Relaxed structures: amorphous SiO2/HfO2 with an oxide layer of 50% Nb and 50% Sr

Each slab has the added oxide between SiO2 below and HfO2 above. Learned potentials melted, quenched and relaxed it. DFT then relaxed only its middle, for up to 12 steps.

A slab (Hf24Nb4O110Si24Sr4), relaxed in r2SCAN:
166
Lattice="10.5 0 0 0 10.5 0 0 0 30" pbc="T T F"
O 4.05 3.231 5.498
O 6.595 4.036 5.571
O 1.349 4.02 5.751
O 7.47 6.649 5.762
O 6.12 1.372 5.908
O 5.039 7.69 5.917
O 3.249 5.728 5.981
Si 5.555 2.891 6.083
O 6.96 9.418 6.118
Si 2.902 4.169 6.231
O 9.084 4.483 6.17
Si 7.578 5.099 6.335
Si 6.583 7.89 6.398
O 8.576 0.774 6.59
Si 0.034 3.964 6.735
Si 3.808 7.034 6.745
Si 7.029 0.372 6.844
O 2.605 8.134 6.855
O 0.008 2.388 7.123
O 0.534 10.145 7.087
Si 9.966 0.881 7.4
O 5.448 2.96 7.69
Si 1.488 8.949 7.741
O 2.979 3.756 7.822
O 0.316 5.029 7.927
O 6.995 5.216 7.871
O 6.71 7.757 8.022
O 4.504 6.445 8.119
O 0.514 7.755 8.297
O 6.599 0.377 8.469
Si 4.164 3.02 8.646
Si 6.077 6.374 8.589
O 2.411 9.719 8.827
O 9.461 0.794 8.929
Si 0.559 6.25 8.938
O 3.743 1.508 9.055
O 2.115 6.067 9.49
Si 2.595 0.571 9.74
O 1.209 1.357 9.918
Si 6.372 10.226 9.921
O 4.072 4.043 9.965
O 10.138 5.643 10.103
O 6.454 6.544 10.184
O 4.96 9.421 10.164
Si 10.127 1.399 10.269
O 7.443 9.098 10.368
O 9.685 2.963 10.454
Si 2.778 4.936 10.492
O 6.403 1.005 10.939
O 1.532 3.968 10.908
Si 10.443 4.277 10.987
Si 7.354 7.633 11.05
O 3.046 0.211 11.253
O 8.909 7.279 11.268
O 9.645 0.498 11.516
Si 4.137 9.556 11.576
O 3.177 5.704 11.868
O 3.318 8.259 11.995
O 9.928 4.937 12.386
Si 9.862 6.565 12.367
O 0.89 7.18 12.381
Si 6.153 0.902 12.55
O 6.78 7.683 12.591
Si 2.55 6.986 12.658
O 5.191 10.062 12.718
Si 9.276 0.892 13.072
O 5.257 2.091 13.187
O 9.911 2.372 13.244
O 7.608 0.814 13.265
O 9.123 7.023 13.76
O 2.11 2.264 14.009
Si 7.516 7.453 14.024
O 2.72 6.989 14.231
O 9.883 10.455 14.213
Nb 3.853 2.174 14.538
Sr 0.621 8.502 14.788
Nb 0.308 2.69 14.985
O 6.765 6.361 14.952
O 7.713 8.589 15.169
O 0.707 4.355 15.412
O 4.162 3.649 15.47
O 3.894 0.601 15.578
O 8.909 2.586 15.643
Sr 4.414 6.008 15.681
Sr 8.127 0.266 16.228
O 0.8 1.681 16.512
O 8.813 5.42 16.698
Hf 7.918 7.102 16.711
O 2.089 9.064 16.669
Hf 7.943 3.623 16.989
O 9.807 8.017 16.959
O 6.583 2.089 17.106
O 5.306 9.154 17.108
Nb 3.631 10.058 17.193
O 6.18 5.553 17.459
Sr 0.519 5.297 17.745
O 9.482 3.181 18.233
O 9.758 0.131 18.325
O 4.084 1.082 18.305
Hf 0.562 8.916 18.299
Hf 0.589 1.776 18.526
O 7.497 7.553 18.611
O 7.22 0.011 18.701
O 1.816 0.086 18.666
O 1.732 3.426 18.653
O 1.557 7.246 18.748
O 3.767 5.386 18.917
Hf 5.986 1.748 18.999
O 7.163 3.735 18.956
O 3.782 8.921 18.995
Nb 5.707 5.243 19.239
Hf 5.884 8.934 19.206
O 4.925 3.417 19.809
O 9.588 5.413 19.942
O 5.18 7.067 19.927
O 9.821 8.697 20.002
Hf 8.684 0.079 20.145
Hf 3.038 7.148 20.1
O 5.201 0.106 20.232
Hf 8.746 3.546 20.232
Hf 2.947 3.75 20.152
Hf 3.194 0.076 20.274
O 9.915 1.822 20.324
Hf 8.605 7.109 20.32
O 7.368 1.827 20.657
O 2.282 1.866 20.721
O 7.1 5.483 20.726
O 2.094 5.432 20.82
O 2.153 8.899 20.838
O 7.328 8.891 20.783
O 3.284 0.142 22.41
O 8.532 0.143 22.404
O 3.281 3.638 22.411
O 8.53 3.64 22.406
O 3.279 7.136 22.405
O 8.528 7.138 22.399
O 0.754 0.141 22.604
O 6.001 0.138 22.601
O 0.751 3.639 22.605
O 6 3.637 22.603
O 0.747 7.139 22.594
O 5.998 7.138 22.593
Hf 1.867 1.891 22.895
Hf 7.116 1.888 22.888
Hf 1.865 5.391 22.889
Hf 7.114 5.388 22.883
Hf 1.865 8.888 22.886
Hf 7.114 8.888 22.881
Hf 4.529 0.136 23.995
Hf 9.778 0.138 23.991
Hf 4.528 3.637 23.996
Hf 9.776 3.639 23.994
Hf 4.528 7.136 23.989
Hf 9.776 7.138 23.986
O 0.421 1.889 24.418
O 3.23 1.891 24.375
O 5.673 1.885 24.415
O 8.479 1.891 24.366
O 0.42 5.391 24.412
O 3.229 5.391 24.366
O 5.673 5.389 24.41
O 8.477 5.394 24.362
O 0.422 8.886 24.411
O 3.231 8.887 24.361
O 5.674 8.884 24.411
O 8.48 8.889 24.356

A slab (Hf24Nb4O110Si24Sr4), relaxed in r2SCAN:
166
Lattice="10.5 0 0 0 10.5 0 0 0 29" pbc="T T F"
O 5.556 5.339 5.055
O 2.915 6.08 5.082
O 3.831 10.454 5.095
O 4.749 7.971 5.176
O 6.627 9.704 5.199
O 1.243 9.675 5.33
O 7.293 3.114 5.607
Si 4.431 6.442 5.561
O 9.223 9.119 5.598
Si 5.069 9.499 5.635
O 1.045 4.351 5.716
O 0.517 7.113 5.714
Si 2.395 0.167 5.893
O 1.891 1.73 5.948
O 9.864 2.401 6.019
Si 1.555 5.878 5.972
Si 6.113 4.17 6.054
Si 0.204 8.68 6.106
Si 7.862 9.688 6.275
Si 0.844 2.901 6.452
O 4.822 3.277 6.526
Si 8.362 2.306 6.585
O 8.015 0.734 6.764
O 4.457 6.346 7.175
O 5.171 9.845 7.234
O 6.718 4.893 7.393
O 2.683 10.059 7.38
O 7.599 8.615 7.49
O 1.917 5.953 7.553
O 0.293 8.938 7.713
Si 4.509 2.993 8.106
O 8.348 3.036 8.056
O 0.941 3.118 8.066
Si 3.371 5.82 8.238
Si 4.021 10.445 8.215
O 3.85 1.557 8.305
Si 7.117 3.914 8.636
O 3.652 4.265 8.655
O 5.883 2.919 8.959
Si 7.649 8.617 9.145
Si 0.25 8.58 9.299
O 3.59 6.84 9.459
Si 0.916 2.904 9.676
O 0.811 7.109 9.709
O 9.177 8.695 9.659
O 6.827 9.921 9.714
O 3.66 10.049 9.72
O 7.007 7.31 9.886
O 7.378 4.738 9.989
O 1.056 9.729 10.102
O 1.936 1.726 10.205
O 9.939 2.417 10.163
O 1.222 4.398 10.252
Si 2.323 0.148 10.516
Si 1.085 5.931 10.815
Si 6.84 6.029 10.872
Si 3.893 6.81 11.055
Si 6.84 0.037 11.224
O 7.499 1.578 11.202
O 5.215 5.818 11.206
Si 9.067 2.115 11.481
O 2.488 6.203 11.632
O 10.284 6 11.743
O 4.255 8.212 11.723
O 5.407 0.1 11.944
O 2.791 10.442 12.042
O 7.866 9.62 12.081
O 7.511 5.797 12.312
O 9.761 0.947 12.351
O 8.9 3.412 12.396
Si 4.154 9.645 12.572
Sr 6.439 3.55 12.845
Si 9.079 10.117 13.023
O 10.285 9.065 13.198
Nb 9.474 5.271 13.285
O 0.63 4.783 14.062
O 4.174 9.444 14.114
O 9.221 6.684 14.321
O 8.552 10.474 14.502
O 8.075 4.045 14.716
Nb 0.326 9.201 15.044
Sr 10.438 2.639 15.237
O 6.316 1.61 15.294
O 1.695 7.932 15.326
O 0.827 0.375 15.379
O 5.664 4.5 15.69
Sr 7.264 6.609 15.746
O 6.588 8.92 15.653
Hf 1.145 6.016 15.82
Nb 7.257 0.03 16.092
Nb 6.996 3.238 16.099
O 9.603 8.484 16.219
O 10.156 4.861 16.373
O 2.914 5.552 16.444
Sr 4.049 8.693 16.425
O 8.56 1.71 16.516
O 5.825 0.139 17.578
O 7.953 3.878 17.638
Hf 4.344 4.803 17.733
O 5.561 6.481 17.727
O 3.045 10.468 17.71
O 3.085 3.016 17.788
O 5.652 3.03 17.802
O 8.239 10.03 17.787
O 0.549 6.71 17.854
O 8.372 6.666 17.927
O 0.166 2.996 18.008
O 0.287 10.104 18.079
Hf 9.602 1.255 18.296
Hf 4.237 1.428 18.286
Hf 9.603 4.993 18.286
Hf 9.573 8.37 18.297
O 2.91 5.067 19.204
O 2.838 8.303 19.159
Hf 1.717 3.128 19.381
Hf 6.807 6.701 19.387
Hf 1.863 10.095 19.368
Hf 6.81 10.093 19.423
O 8.053 1.521 19.481
Hf 6.944 3.318 19.474
Hf 1.795 6.718 19.509
O 8.101 8.441 19.673
O 2.87 1.418 19.792
O 5.539 4.861 19.786
O 8.123 4.94 19.813
O 5.636 8.461 19.846
O 5.546 1.344 19.902
O 0.376 1.404 19.922
O 0.416 4.882 19.869
O 0.356 8.331 19.92
O 1.495 3.152 21.54
O 6.745 3.152 21.538
O 1.497 6.652 21.542
O 6.746 6.653 21.54
O 1.499 10.146 21.545
O 6.747 10.149 21.541
O 4.219 3.16 21.734
O 9.468 3.151 21.733
O 4.217 6.662 21.736
O 9.469 6.655 21.736
O 4.219 10.157 21.736
O 9.471 10.151 21.736
Hf 0.085 1.402 22.023
Hf 5.334 1.408 22.022
Hf 0.084 4.903 22.023
Hf 5.334 4.91 22.022
Hf 0.088 8.403 22.028
Hf 5.336 8.409 22.024
Hf 2.748 3.158 23.124
Hf 7.996 3.151 23.123
Hf 2.748 6.658 23.128
Hf 7.999 6.652 23.125
Hf 2.751 10.156 23.129
Hf 8 10.151 23.125
O 1.453 1.408 23.498
O 3.895 1.409 23.547
O 6.701 1.406 23.497
O 9.144 1.402 23.547
O 1.452 4.908 23.498
O 3.895 4.91 23.548
O 6.702 4.906 23.497
O 9.144 4.9 23.546
O 1.457 8.403 23.503
O 6.707 8.403 23.498
O 3.9 8.41 23.555
O 9.149 8.403 23.553

A slab (Hf24Nb4O110Si24Sr4), relaxed in r2SCAN:
166
Lattice="10.5 0 0 0 10.5 0 0 0 29" pbc="T T F"
O 7.792 6.409 5.098
O 9.318 0.576 5.212
O 5.131 6.697 5.207
O 0.735 9.336 5.236
O 4.4 3.028 5.289
O 6.5 4.325 5.251
O 9.634 3.344 5.382
O 7.236 1.981 5.537
O 1.735 3.892 5.474
O 2.828 7.731 5.495
O 10.344 5.91 5.59
Si 6.416 5.857 5.673
Si 8.843 1.992 5.872
Si 5.953 2.95 5.853
O 9.013 8.357 5.852
Si 9.833 9.723 5.948
Si 0.259 4.372 5.993
Si 9.035 6.769 6.054
Si 2.049 9.017 6.093
Si 3.193 3.701 6.202
O 2.794 10.474 6.201
Si 3.943 6.858 6.309
O 3.531 5.275 6.683
O 3.059 2.506 7.324
O 6.294 5.914 7.302
O 9.304 1.963 7.441
O 5.747 2.725 7.442
O 4.352 7.884 7.545
O 9.842 10.011 7.548
Si 2.815 0.906 7.553
O 0.318 4.396 7.62
O 8.743 6.346 7.627
O 1.593 8.544 7.576
O 1.346 0.961 8.244
Si 10.226 0.905 8.275
O 3.918 0.04 8.439
Si 7.461 5.685 8.404
O 7.516 4.09 8.721
Si 4.198 8.936 8.791
Si 6.152 3.198 8.948
Si 0.866 4.869 9.075
Si 1.475 8.026 9.1
O 0.952 6.503 9.165
O 2.353 4.284 9.334
O 5.009 4.339 9.403
O 2.957 8.331 9.675
O 9.7 0.691 9.772
O 7.218 6.531 9.757
O 5.43 8.864 9.826
O 6.324 2.06 9.992
O 0.634 8.978 10.116
O 10.418 4.254 10.264
Si 3.669 4.402 10.273
O 8.569 8.745 10.262
Si 9.775 9.759 10.524
Si 7.883 7.424 10.919
O 3.419 5.71 11.18
O 3.806 3.171 11.346
Si 5.396 8.837 11.467
O 1.323 2.502 11.706
Si 10.487 3.435 11.669
O 8.845 6.533 11.827
O 9.261 2.397 11.926
O 6.758 8.051 11.941
O 4.147 7.977 12.047
O 5.143 10.224 12.149
O 9.947 10.209 12.072
Sr 5.96 1.857 12.208
Sr 2.436 9.822 12.402
Si 2.727 2.759 12.509
Si 3.433 6.6 12.534
Si 9.315 1.039 12.864
O 10.47 4.444 12.974
O 2.006 7.14 13.075
O 3.324 1.485 13.231
O 7.844 0.729 13.353
O 2.487 4.018 13.488
Hf 9.065 5.841 13.68
O 4.368 5.968 13.683
O 10.413 1.195 14.039
O 7.253 5.509 14.312
O 9.779 7.529 14.401
Sr 7.561 9.207 14.578
O 2.003 9.457 14.773
Nb 1.2 4.254 14.914
Hf 1.215 7.702 14.95
Hf 5.561 5.923 15.214
O 9.848 4.831 15.346
O 2.001 5.79 15.491
Sr 3.428 0.981 15.642
O 1.519 2.576 15.556
O 5.913 7.716 15.836
O 5.698 10.266 15.903
Nb 10.415 1.064 15.995
O 9.479 9.889 16.196
O 9.326 2.366 16.492
O 5.116 4.667 16.643
O 0.907 7.867 16.962
Hf 9.251 4.403 17.306
Nb 5.476 9.101 17.259
O 1.133 0.781 17.411
O 8.577 6.438 17.456
O 4.394 2.204 17.611
O 0.667 4.117 17.585
O 3.733 10.076 17.577
O 7.43 3.493 17.676
O 4.108 7.593 17.768
Hf 9.556 8.492 17.761
O 7.379 8.877 17.784
Nb 5.685 3.525 18.156
Hf 2.316 8.767 18.339
O 9.039 0.035 19.03
O 0.458 9.148 18.996
O 5.691 10.286 19.075
O 5.894 5.178 19.221
Hf 4.043 1.042 19.266
O 2.777 4.947 19.275
Hf 0.558 0.719 19.421
O 9.378 4.957 19.366
Hf 7.752 6.214 19.367
Hf 4.121 6.314 19.384
Hf 0.939 4.072 19.515
O 8.865 7.885 19.741
Hf 7.483 9.655 19.718
O 2.469 10.329 19.692
O 2.235 2.361 19.83
O 5.611 2.47 19.816
O 10.044 2.451 19.78
O 2.622 7.599 19.898
O 6.139 7.649 19.902
O 0.694 1.011 21.512
O 4.191 1.012 21.512
O 7.692 1.013 21.513
O 0.694 6.263 21.504
O 4.195 6.263 21.504
O 7.696 6.263 21.505
O 0.694 3.538 21.702
O 4.191 3.538 21.699
O 7.693 3.539 21.701
O 0.694 8.79 21.701
O 4.199 8.791 21.701
O 7.697 8.792 21.698
Hf 2.442 2.421 21.994
Hf 5.941 2.424 21.991
Hf 9.442 2.423 21.993
Hf 2.446 7.675 21.984
Hf 5.947 7.675 21.985
Hf 9.444 7.674 21.987
Hf 0.695 5.01 23.089
Hf 4.193 5.011 23.087
Hf 7.694 5.011 23.089
Hf 0.695 10.258 23.095
Hf 4.197 10.258 23.095
Hf 7.696 10.259 23.095
O 2.442 1.051 23.47
O 5.939 1.055 23.468
O 9.446 1.053 23.468
O 2.444 3.861 23.519
O 5.942 3.865 23.513
O 9.443 3.863 23.516
O 2.443 6.303 23.457
O 5.944 6.306 23.459
O 9.447 6.304 23.461
O 2.447 9.109 23.514
O 5.949 9.112 23.517
O 9.442 9.11 23.519

A slab (Hf24Nb4O110Si24Sr4), relaxed in r2SCAN:
166
Lattice="10.5 0 0 0 10.5 0 0 0 29" pbc="T T F"
O 3.676 7.601 5.003
O 3.082 10.198 5.137
O 5.307 5.463 5.218
O 2.122 2.226 5.3
O 2.661 4.949 5.293
O 0.123 4.007 5.495
O 5.762 9.239 5.51
Si 3.829 6.07 5.6
O 0.396 0.261 5.728
O 7.292 7.121 5.743
Si 4.127 9.036 5.682
O 7.866 4.524 5.752
O 8.358 9.813 5.807
Si 1.979 0.696 5.875
O 8.884 2.026 5.853
Si 1.704 3.715 5.856
Si 6.698 5.622 6.099
Si 9.169 3.607 6.177
Si 7.172 8.71 6.176
Si 9.377 0.523 6.305
O 3.804 6.419 7.183
O 4.008 9.13 7.299
O 2.336 0.606 7.47
O 1.901 3.538 7.459
O 6.119 5.39 7.651
O 9.402 3.874 7.762
O 7.287 8.563 7.81
O 9.405 0.626 7.932
O 8.967 6.445 8.046
Si 3.455 10.267 8.294
Si 4.685 5.792 8.374
Si 9.754 5.168 8.667
O 0.86 5.498 8.719
Si 8.414 7.812 8.72
O 4.608 0.813 8.817
Si 2.074 4.378 8.819
O 3.645 4.739 9.027
O 9.588 8.821 9.145
Si 9.563 10.454 9.41
O 5.062 6.898 9.486
O 2.773 9.762 9.694
O 1.653 3.556 10.131
O 7.613 7.402 10.08
Si 5.291 0.413 10.215
O 5.801 9.34 10.241
O 0.327 0.316 10.31
O 6.316 1.62 10.316
O 9.677 4.671 10.269
O 8.405 0.395 10.429
Si 6.017 7.747 10.478
Si 0.42 3.855 11.134
Si 2.91 10.182 11.297
O 4.241 0.579 11.417
Si 7.485 1.339 11.376
O 10.476 2.459 11.695
Sr 9.521 6.705 11.768
Si 0.29 0.878 11.889
O 7.866 2.812 11.866
O 5.881 7.182 11.97
O 3.185 8.813 12.069
O 1.851 0.544 12.181
O 0.808 4.816 12.382
O 0.613 8.168 12.419
O 6.875 0.398 12.55
O 7.628 5.287 12.704
O 2.699 6.472 12.824
Si 2.114 7.977 12.946
O 9.806 0.458 13.066
Si 7.414 3.716 13.148
Si 6.841 6.683 13.208
O 8.026 7.742 13.385
Si 2.05 5.153 13.521
O 5.897 3.491 13.591
O 3.191 4.09 13.779
O 8.56 3.27 14.235
Nb 6.326 10.286 14.264
O 5.368 8.698 14.403
O 5.998 6.216 14.507
O 2.075 8.445 14.508
Sr 9.853 8.911 14.471
O 5.173 0.905 14.933
O 1.304 5.666 14.884
O 8.012 0.083 15.146
Nb 9.066 1.72 15.218
Nb 4.838 4.197 15.156
O 0.317 1.533 15.601
O 4.015 5.966 15.914
Sr 2.853 0.787 15.968
Nb 5.341 7.479 15.97
Hf 2.086 7.114 16.059
O 3.817 3.156 16.247
O 6.366 3.959 16.157
O 7.057 8.145 16.432
O 0.309 8.008 16.493
O 3.757 8.498 16.473
O 8.479 2.237 16.863
Sr 0.269 3.294 17.7
O 2.27 1.921 18.021
Hf 7.051 3.4 18.093
O 8.718 4.618 18.101
O 2.183 4.683 18.138
O 5.363 7.305 18.075
O 5.399 2.084 18.152
O 2.113 7.305 18.168
O 2.026 9.841 18.211
O 5.389 4.63 18.329
O 8.976 9.564 18.26
O 5.448 9.844 18.302
Hf 0.35 8.614 18.409
Hf 7.108 8.641 18.441
Hf 3.721 3.292 18.491
Hf 3.737 8.57 18.66
O 10.462 6.988 19.45
O 0.088 1.68 19.511
O 7.475 1.799 19.48
O 7.4 7.03 19.573
Hf 1.971 0.787 19.704
Hf 5.508 0.807 19.725
Hf 1.963 5.829 19.713
Hf 9.014 0.535 19.797
Hf 8.971 5.613 19.776
Hf 5.48 5.93 19.773
O 3.751 7.096 20.044
O 3.734 1.888 20.056
O 7.158 4.518 20.216
O 0.254 4.594 20.222
O 3.689 4.576 20.23
O 0.282 9.743 20.22
O 7.187 9.814 20.213
O 3.714 9.873 20.216
O 1.972 0.465 21.874
O 5.472 0.467 21.868
O 8.963 0.467 21.87
O 1.974 5.716 21.878
O 5.476 5.719 21.88
O 8.965 5.717 21.882
O 1.976 3.187 22.067
O 5.473 3.19 22.072
O 8.971 3.191 22.07
O 1.975 8.437 22.07
O 5.477 8.437 22.073
O 8.974 8.437 22.07
Hf 0.224 4.304 22.359
Hf 3.725 4.304 22.361
Hf 7.222 4.307 22.364
Hf 0.223 9.552 22.355
Hf 3.727 9.551 22.354
Hf 7.224 9.553 22.354
Hf 1.974 1.715 23.457
Hf 5.472 1.713 23.457
Hf 8.97 1.716 23.456
Hf 1.975 6.967 23.462
Hf 5.476 6.966 23.466
Hf 8.973 6.968 23.466
O 0.216 0.42 23.826
O 3.726 0.417 23.827
O 7.219 0.42 23.828
O 0.225 5.67 23.834
O 3.724 5.67 23.836
O 7.221 5.67 23.844
O 0.225 2.86 23.879
O 3.721 2.859 23.886
O 7.222 2.862 23.886
O 0.225 8.113 23.884
O 3.725 8.112 23.884
O 7.227 8.115 23.888

A slab (Hf24Nb4O110Si24Sr4), relaxed in r2SCAN:
166
Lattice="10.5 0 0 0 10.5 0 0 0 30" pbc="T T F"
O 2.317 4.683 5.491
O 4.77 3.497 5.685
O 10.159 4.002 5.654
O 4.715 6.122 5.762
O 7.372 3.883 6.043
Si 3.841 4.795 6.084
O 1.594 2.268 6.265
Si 1.159 3.825 6.28
O 6.919 7.622 6.296
O 6.469 1.469 6.517
O 2.811 0.039 6.638
Si 6.066 3.047 6.568
Si 8.874 3.632 6.605
O 8.157 9.908 6.638
Si 5.41 7.195 6.772
O 4.389 8.449 6.84
O 8.982 2.022 6.899
O 9.612 7.793 7.052
Si 7.846 0.887 7.194
Si 8.081 8.376 7.179
Si 2.26 1.358 7.414
Si 3.17 9.232 7.531
O 3.602 4.779 7.683
O 1.856 8.238 7.697
O 1.033 4.197 7.867
O 8.996 4.578 7.928
O 5.712 3.369 8.14
O 3.384 2.216 8.226
Si 0.318 7.854 8.173
O 5.585 6.609 8.287
O 1.217 0.791 8.517
Si 4.162 3.597 8.625
O 7.567 8.204 8.739
O 7.768 0.681 8.78
Si 10.361 4.846 8.781
O 0.245 6.421 8.947
O 3.718 9.927 8.907
O 10.392 9.069 9.149
Si 6.718 6.955 9.406
O 7.661 5.705 9.747
Si 0.519 10.482 9.747
O 5.568 1.259 9.861
Si 7.151 1.494 10.052
O 7.576 3.064 10.101
Si 4.403 0.194 10.185
O 4.042 3.797 10.175
O 9.868 4.456 10.292
O 10.025 1.042 10.398
Si 8.214 4.454 10.632
O 5.988 7.337 10.769
O 3.306 1.049 11.011
O 1.297 9.83 11.063
O 5.015 9.632 11.197
Sr 1.183 7.185 11.322
O 7.71 0.866 11.435
O 2.646 5.546 11.526
Si 3.68 4.391 11.644
Si 9.256 1.201 11.856
Si 5.787 8.433 11.933
O 5.125 4.757 12.249
O 7.792 4.816 12.156
O 9.56 2.568 12.526
Si 3.249 1.533 12.552
O 2.974 3.15 12.563
O 7.176 8.789 12.626
Si 0.963 10.053 12.699
O 9.848 10.43 12.78
O 4.692 7.87 13.018
Si 6.478 4.603 13.118
O 1.907 0.81 13.188
O 0.358 6.079 13.187
O 4.584 1.227 13.385
O 1.197 8.629 13.364
O 6.529 3.08 13.627
Sr 0.577 3.764 13.756
Si 5.822 1.782 14.346
O 6.379 5.726 14.305
Hf 7.911 9.378 14.408
O 7.005 0.673 14.466
Nb 4.931 7.018 14.683
Nb 0.385 7.111 14.714
O 9.2 7.733 14.714
O 3.634 5.802 14.804
O 6.462 8.45 15.373
O 9.29 10.178 15.732
O 5.345 2.214 15.792
O 0.534 5.568 15.848
O 10.301 2.874 16.068
O 1.1 8.403 16.076
O 4.202 8.006 16.204
Sr 3.926 4.017 16.509
Sr 7.84 1.808 16.871
Nb 10.498 4.217 17.224
Nb 9.821 9.124 17.243
O 8.661 4.681 17.393
O 8.135 8.481 17.399
Hf 6.037 8.705 17.407
Hf 2.595 8.529 17.504
O 1.932 3.857 17.816
O 5.584 4.099 18.114
O 6.682 0.001 18.177
O 6.165 6.903 18.164
O 4.218 9.585 18.241
O 2.626 6.82 18.342
O 10.288 7.405 18.274
O 1.225 9.78 18.332
O 9.369 0.1 18.438
Hf 7.124 5.28 18.711
O 10.43 3.33 19.084
O 7.468 3.003 19.21
O 3.656 2.007 19.574
Hf 2.04 3.264 19.764
Hf 5.308 3.201 19.901
O 8.795 5.386 20.034
Hf 0.201 10.326 20.031
Hf 7.646 10.417 19.957
O 3.649 4.593 20.105
Hf 9.923 7.079 20.137
Hf 2.944 6.482 20.236
Hf 4.444 10.079 20.198
O 9.008 8.882 20.307
Hf 8.943 3.246 20.413
O 1.151 5.372 20.537
O 3.662 8.364 20.503
O 6.164 9.085 20.463
O 6.049 1.321 20.626
O 9.094 1.253 20.628
O 1.197 1.505 20.592
O 6.242 4.915 20.584
O 0.965 8.427 20.654
O 2.435 3.298 22.229
O 7.686 3.295 22.233
O 2.431 6.806 22.227
O 7.683 6.794 22.231
O 2.437 10.297 22.225
O 7.689 10.29 22.233
O 5.162 3.297 22.427
O 10.41 3.299 22.421
O 5.158 6.797 22.424
O 10.407 6.799 22.421
O 5.163 10.296 22.426
O 10.412 10.298 22.42
Hf 1.028 1.548 22.71
Hf 6.278 1.546 22.719
Hf 6.275 5.048 22.717
Hf 1.024 5.05 22.712
Hf 1.027 8.548 22.709
Hf 6.276 8.546 22.716
Hf 3.69 3.296 23.813
Hf 8.942 3.295 23.814
Hf 3.687 6.798 23.812
Hf 8.94 6.796 23.813
Hf 3.69 10.295 23.811
Hf 8.945 10.294 23.812
O 2.399 1.549 24.182
O 4.839 1.546 24.239
O 7.651 1.548 24.188
O 10.091 1.545 24.234
O 4.836 5.047 24.239
O 7.649 5.048 24.187
O 10.089 5.047 24.236
O 2.395 5.052 24.183
O 4.838 8.544 24.239
O 7.649 8.546 24.189
O 10.091 8.547 24.236
O 2.398 8.553 24.183
